Relaxed surfaces of CuNb3O8 (P21/c)

Miller indices refer to the conventional cell with roughly a = 7.5 Å, b = 5.0 Å, c = 15.3 Å, beta = 107.4°. A slab's termination, or an adsorbate's site, needn't be the most stable one. Unless it was free, the lattice is the bulk crystal's, which may come from another functional.

A (101) slab (12 Cu, 36 Nb and 96 O atoms), relaxed in r2SCAN+rVV10 with the first 66 atoms held:
144
Lattice="5.0374 0 0 0 18.8914 0 0 0 30.9227" pbc="T T F"
Nb 1.263 16.642 11.586
O 2.918 3.449 11.834
O 4.667 10.666 11.767
O 2.888 12.921 11.819
O 4.651 15.383 11.882
O 4.68 1.363 11.984
O 4.525 5.995 11.952
O 3.029 8.188 11.951
O 2.898 17.533 11.997
O 2.14 1.359 13.158
O 2.008 10.703 13.204
O 0.512 12.896 13.204
O 0.358 17.529 13.171
O 0.386 3.508 13.273
O 2.15 5.97 13.337
O 2.119 15.442 13.321
O 0.371 8.226 13.388
Nb 3.775 2.249 13.569
Nb 3.834 7.122 13.602
Cu 3.749 11.81 13.603
Nb 3.76 16.652 13.621
Cu 1.231 0.024 14.436
Nb 1.316 4.711 14.436
Nb 1.241 14.073 14.418
Nb 1.256 9.584 14.47
O 2.889 3.608 14.651
O 4.668 5.863 14.702
O 4.638 15.282 14.718
O 4.527 1.13 14.835
O 2.905 8.325 14.766
O 3.031 17.828 14.835
O 4.659 10.475 14.881
O 2.876 13.196 14.868
O 0.379 13.192 16.041
O 0.51 3.645 16.088
O 2.006 5.838 16.087
O 2.161 10.471 16.055
O 0.4 8.384 16.205
O 2.132 15.341 16.157
O 0.369 17.803 16.22
O 2.148 1.167 16.272
Nb 3.722 0.064 16.486
Cu 3.807 4.752 16.487
Nb 3.796 9.594 16.505
Nb 3.781 14.083 16.452
Nb 1.278 7.015 17.301
Cu 1.288 11.857 17.32
Nb 1.203 16.544 17.32
Nb 1.263 2.526 17.354
O 4.667 15.441 17.535
O 4.651 1.267 17.65
O 2.918 8.224 17.602
O 2.888 17.697 17.586
O 4.525 10.77 17.719
O 3.029 12.963 17.718
O 2.898 3.416 17.765
O 4.68 6.138 17.752
O 0.358 3.413 18.938
O 2.14 6.134 18.925
O 0.386 8.283 19.041
O 2.008 15.478 18.972
O 0.512 17.672 18.971
O 2.119 1.326 19.089
O 2.15 10.745 19.104
O 0.371 13.001 19.155
Nb 3.775 7.025 19.336
O 3.516 16.16 6.728
O 4.645 12.577 7.131
O 2.114 10.598 7.444
O 0.211 3.557 7.5
O 2.177 5.994 7.529
O 0.26 8.179 7.457
O 0.886 17.747 7.468
O 2.775 1.331 7.653
Cu 3.722 7.114 7.731
Nb 4.419 16.623 8.096
Nb 3.458 11.757 8.163
Cu 0.936 13.365 8.312
Nb 4.121 2.505 8.471
Nb 1.164 9.258 8.529
Nb 1.751 0.031 8.619
Nb 1.257 4.978 8.632
O 0.08 1.026 8.962
O 4.639 10.504 9.009
O 2.743 3.668 9.101
O 2.81 8.424 9.121
O 2.71 13.233 9.08
O 4.737 15.059 9.067
O 3.228 17.797 9.081
O 4.618 5.757 9.158
O 0.137 3.412 10.224
O 0.718 17.731 10.184
O 2.05 5.75 10.34
O 0.353 8.426 10.264
O 2.194 10.675 10.308
O 2.232 1.166 10.358
O 0.254 12.917 10.429
O 2.208 15.357 10.543
Nb 3.708 4.911 10.715
Nb 3.766 9.288 10.653
Nb 3.698 14.183 10.682
Cu 3.992 18.798 10.853
Nb 1.31 2.243 11.543
Nb 1.193 11.755 11.548
Cu 1.248 7.173 11.601
Cu 3.79 16.494 19.322
Nb 3.728 2.532 19.38
Nb 3.845 11.912 19.375
Cu 1.045 4.868 20.069
Nb 1.339 9.483 20.241
Nb 1.329 18.756 20.207
Nb 1.272 14.378 20.27
O 2.829 8.31 20.38
O 4.783 10.749 20.494
O 2.806 3.609 20.565
O 2.844 12.992 20.615
O 2.987 17.916 20.583
O 4.901 1.363 20.699
O 4.32 5.936 20.739
O 4.685 15.241 20.659
O 2.294 1.108 21.822
O 1.81 5.869 21.841
O 2.328 10.434 21.843
O 2.228 15.243 21.801
O 0.419 17.909 21.764
O 0.3 8.608 21.855
O 0.398 13.163 21.914
O 4.957 3.749 21.961
Nb 3.287 4.744 22.304
Nb 3.781 18.689 22.29
Nb 3.873 14.408 22.394
Nb 0.916 2.27 22.451
Cu 4.101 10.302 22.611
Nb 0.619 7.043 22.827
Nb 1.58 11.91 22.759
Cu 1.315 16.552 23.192
O 2.262 3.444 23.27
O 4.826 1.218 23.423
O 2.861 17.672 23.394
O 4.152 5.919 23.455
O 2.923 13.068 23.479
O 4.778 15.488 23.465
O 0.393 11.09 23.792
O 1.522 7.506 24.195
